Relaxed structures: Pb(111) on Ti-ended Ti2AlC(0001) (211 MAX structure)

The metal film is strained to fit the substrate, and the learned potential PET-MAD placed it. DFT then relaxed the substrate's upper half and the film's two nearest planes, with the rest of the film rigid.

The strained film alone (28 Pb atoms), relaxed in r2SCAN+rVV10:
28
Lattice="-4.5741 7.9226 0 -9.1483 0 0 0 0 34.0398" pbc="T T F"
Pb -8.072 1.064 19.712
Pb -4.854 2.202 19.69
Pb -10.681 3.265 19.691
Pb -7.471 4.418 19.704
Pb -4.101 5.621 19.695
Pb -10.041 6.764 19.713
Pb -6.726 7.809 19.712
Pb -2.829 1.849 22.441
Pb -5.465 4.064 22.441
Pb -6.089 0.689 22.484
Pb -8.745 2.972 22.482
Pb -11.372 5.233 22.45
Pb -8.068 6.345 22.474
Pb -4.822 7.477 22.481
Pb -4.175 0.374 25.438
Pb -0.908 1.505 25.438
Pb -6.789 2.637 25.438
Pb -3.522 3.769 25.438
Pb -9.403 4.901 25.438
Pb -6.135 6.033 25.438
Pb -12.016 7.165 25.438
Pb -8.096 1.128 28.298
Pb -4.829 2.26 28.298
Pb -10.71 3.392 28.298
Pb -7.442 4.524 28.298
Pb -4.175 5.655 28.298
Pb -10.056 6.787 28.298
Pb -6.789 7.919 28.298

The substrate's slab alone (18 Al, 18 C and 36 Ti atoms), relaxed in r2SCAN+rVV10:
72
Lattice="-4.5741 7.9226 0 -9.1483 0 0 0 0 34.0398" pbc="T T F"
Al -9.149 1.76 5.5
Al -6.099 1.76 5.5
Al -3.05 1.76 5.5
Al -10.673 4.401 5.5
Al -7.624 4.401 5.5
Al -4.574 4.401 5.5
Al -12.198 7.042 5.5
Al -9.149 7.042 5.5
Al -6.099 7.042 5.5
Ti -7.624 0.88 7.73
Ti -4.575 0.88 7.73
Ti -1.525 0.88 7.73
Ti -9.149 3.521 7.73
Ti -6.099 3.521 7.73
Ti -3.05 3.521 7.73
Ti -10.674 6.162 7.73
Ti -7.624 6.162 7.73
Ti -4.575 6.162 7.73
C -6.099 0 8.892
C -3.05 0 8.892
C 0 0 8.892
C -7.624 2.641 8.892
C -4.574 2.641 8.892
C -1.525 2.641 8.892
C -9.149 5.282 8.892
C -6.099 5.282 8.892
C -3.05 5.282 8.892
Ti -9.148 1.76 10.03
Ti -6.099 1.76 10.03
Ti -3.049 1.76 10.03
Ti -10.673 4.401 10.03
Ti -7.623 4.401 10.03
Ti -4.574 4.401 10.03
Ti -12.198 7.042 10.03
Ti -9.148 7.042 10.03
Ti -6.099 7.042 10.03
Al -7.623 0.88 12.305
Al -4.574 0.88 12.305
Al -1.525 0.88 12.305
Al -9.148 3.521 12.305
Al -6.099 3.521 12.305
Al -3.049 3.521 12.305
Al -10.673 6.162 12.305
Al -7.623 6.162 12.305
Al -4.574 6.162 12.305
Ti -9.149 1.761 14.572
Ti -6.099 1.761 14.572
Ti -3.05 1.761 14.572
Ti -10.674 4.402 14.572
Ti -7.624 4.402 14.572
Ti -4.575 4.402 14.572
Ti -12.198 7.043 14.572
Ti -9.149 7.043 14.572
Ti -6.099 7.043 14.572
C -6.099 0 15.747
C -3.05 0 15.747
C -0.001 0 15.747
C -7.624 2.641 15.747
C -4.575 2.641 15.747
C -1.525 2.641 15.747
C -9.149 5.282 15.747
C -6.099 5.282 15.747
C -3.05 5.282 15.747
Ti -7.624 0.88 16.864
Ti -4.575 0.88 16.864
Ti -1.525 0.88 16.864
Ti -9.149 3.521 16.864
Ti -6.099 3.521 16.864
Ti -3.05 3.521 16.864
Ti -10.674 6.162 16.864
Ti -7.624 6.162 16.864
Ti -4.575 6.162 16.864

The strained film alone (28 Pb atoms), relaxed in r2SCAN+rVV10:
28
Lattice="-4.5741 7.9226 0 -9.1483 0 0 0 0 34.0398" pbc="T T F"
Pb -8.985 0.427 19.115
Pb -5.718 1.559 19.115
Pb -2.45 2.691 19.115
Pb -8.331 3.823 19.115
Pb -5.064 4.954 19.115
Pb -10.945 6.086 19.115
Pb -7.678 7.218 19.115
Pb -7.024 0.048 21.877
Pb -3.757 1.18 21.877
Pb -9.638 2.312 21.877
Pb -6.371 3.444 21.877
Pb -3.103 4.575 21.877
Pb -8.984 5.707 21.877
Pb -5.717 6.839 21.877
Pb -1.797 0.805 24.867
Pb -7.678 1.936 24.867
Pb -4.41 3.068 24.867
Pb -10.291 4.2 24.867
Pb -7.024 5.332 24.867
Pb -3.757 6.464 24.867
Pb -9.638 7.596 24.867
Pb -8.984 0.427 27.727
Pb -5.717 1.559 27.727
Pb -2.45 2.691 27.727
Pb -8.331 3.823 27.727
Pb -5.064 4.955 27.727
Pb -10.945 6.086 27.727
Pb -7.678 7.218 27.727
